Relaxed structures from a DFT study of gaseous SnCl3(OPh); name: trichloro(phenoxo)tin

They can include metastable forms and fragments. An ion may have rearranged or come apart. Learned potentials proposed many of the starting structures.

The neutral form of SnCl3(OPh) (6 C, 3 Cl, 5 H, 1 O and 1 Sn atoms, singlet), relaxed in ωB97X-D3(BJ):
16
pbc="F F F"
Sn 2.706 0.759 -0.846
Cl 2.661 2.066 1.02
Cl 3.888 1.75 -2.513
Cl 3.619 -1.265 -0.326
C -0.929 1.074 -0.058
C -1.941 0.663 0.81
C -2.105 -0.691 1.113
C -1.252 -1.636 0.542
C -0.237 -1.237 -0.331
C -0.08 0.12 -0.626
O 0.902 0.53 -1.513
H -0.785 2.129 -0.305
H -2.606 1.409 1.254
H -2.898 -1.008 1.796
H -1.375 -2.698 0.773
H 0.434 -1.967 -0.79

The cation of SnCl3(OPh) (6 C, 3 Cl, 5 H, 1 O and 1 Sn atoms, charge +1, doublet), relaxed in ωB97X-D3(BJ):
16
pbc="F F F"
Sn 2.961 0.502 -1.027
Cl 3.648 0.325 1.112
Cl 3.767 2.232 -2.196
Cl 2.883 -1.477 -2.104
C -1.273 1.108 -0.297
C -2.363 0.534 0.306
C -2.226 -0.712 0.966
C -0.973 -1.384 1.016
C 0.131 -0.832 0.422
C 0.008 0.436 -0.255
O 0.995 1.023 -0.839
H -1.326 2.067 -0.818
H -3.335 1.032 0.282
H -3.097 -1.168 1.446
H -0.897 -2.345 1.532
H 1.098 -1.341 0.454

The anion of SnCl3(OPh) (6 C, 3 Cl, 5 H, 1 O and 1 Sn atoms, charge -1, doublet), relaxed in ωB97X-D3(BJ):
16
pbc="F F F"
Sn 2.284 -2.148 0.647
Cl 4.414 -1.485 1.722
Cl 0.987 -2.97 2.492
Cl 0.986 -2.953 -1.314
C -0.75 -0.407 0.398
C -1.947 0.156 -0.044
C -1.96 1.367 -0.744
C -0.744 2.009 -1
C 0.459 1.452 -0.569
C 0.474 0.235 0.139
O 1.655 -0.24 0.567
H -0.751 -1.352 0.946
H -2.888 -0.364 0.164
H -2.903 1.801 -1.088
H -0.731 2.958 -1.548
H 1.416 1.943 -0.768

The neutral form of SnCl2(OPh) (6 C, 2 Cl, 5 H, 1 O and 1 Sn atoms, doublet), relaxed in ωB97X-D3(BJ):
15
pbc="F F F"
Sn -2.421 2.855 0.588
Cl -0.236 3.572 1.283
Cl -1.957 2.768 -1.768
C -0.628 -1.4 0.734
C 0.455 -2.143 0.335
C 1.491 -1.536 -0.414
C 1.43 -0.169 -0.761
C 0.359 0.605 -0.376
C -0.719 0.01 0.394
O -1.729 0.662 0.78
H -1.45 -1.827 1.314
H 0.522 -3.203 0.592
H 2.35 -2.135 -0.729
H 2.241 0.278 -1.341
H 0.291 1.662 -0.632

The cation of SnCl2(OPh) (6 C, 2 Cl, 5 H, 1 O and 1 Sn atoms, charge +1, singlet), relaxed in ωB97X-D3(BJ):
15
pbc="F F F"
Sn -2.543 2.457 1.22
Cl -0.587 2.976 2.383
Cl -0.875 2.124 -1.082
C -0.456 -1.462 0.595
C 0.556 -1.936 -0.184
C 1.319 -1.1 -1.102
C 1.073 0.219 -1.185
C 0.08 0.856 -0.267
C -0.833 -0.081 0.501
O -1.854 0.366 1.067
H -1.051 -2.111 1.241
H 0.8 -3.003 -0.139
H 2.09 -1.562 -1.722
H 1.633 0.876 -1.855
H 0.648 1.381 0.529

The anion of SnCl2(OPh) (6 C, 2 Cl, 5 H, 1 O and 1 Sn atoms, charge -1, singlet), relaxed in ωB97X-D3(BJ):
15
pbc="F F F"
Sn -2.376 2.662 0.655
Cl -0.221 3.542 1.437
Cl -1.973 3.092 -1.738
C -0.615 -1.347 0.73
C 0.499 -2.11 0.385
C 1.53 -1.56 -0.384
C 1.418 -0.228 -0.8
C 0.308 0.545 -0.463
C -0.735 -0.002 0.313
O -1.826 0.678 0.661
H -1.425 -1.769 1.332
H 0.564 -3.15 0.724
H 2.407 -2.158 -0.653
H 2.213 0.223 -1.402
H 0.232 1.582 -0.796
